Relaxed crystal structures

Rb2LiAlF6 (R-3m), relaxed in PBE:
{"group": "R-3m", "cell": {"a": 5.906, "c": 28.527}, "sites": [["Rb", "6c", 0, 0, 0.1278], ["Rb", "6c", 0, 0, 0.282], ["Li", "6c", 0, 0, 0.4039], ["Al", "3a", 0, 0, 0], ["Al", "3b", 0, 0, 0.5], ["F", "18h", 0.1425, -0.1425, 0.4611], ["F", "18h", 0.1836, -0.1836, 0.6297]]}
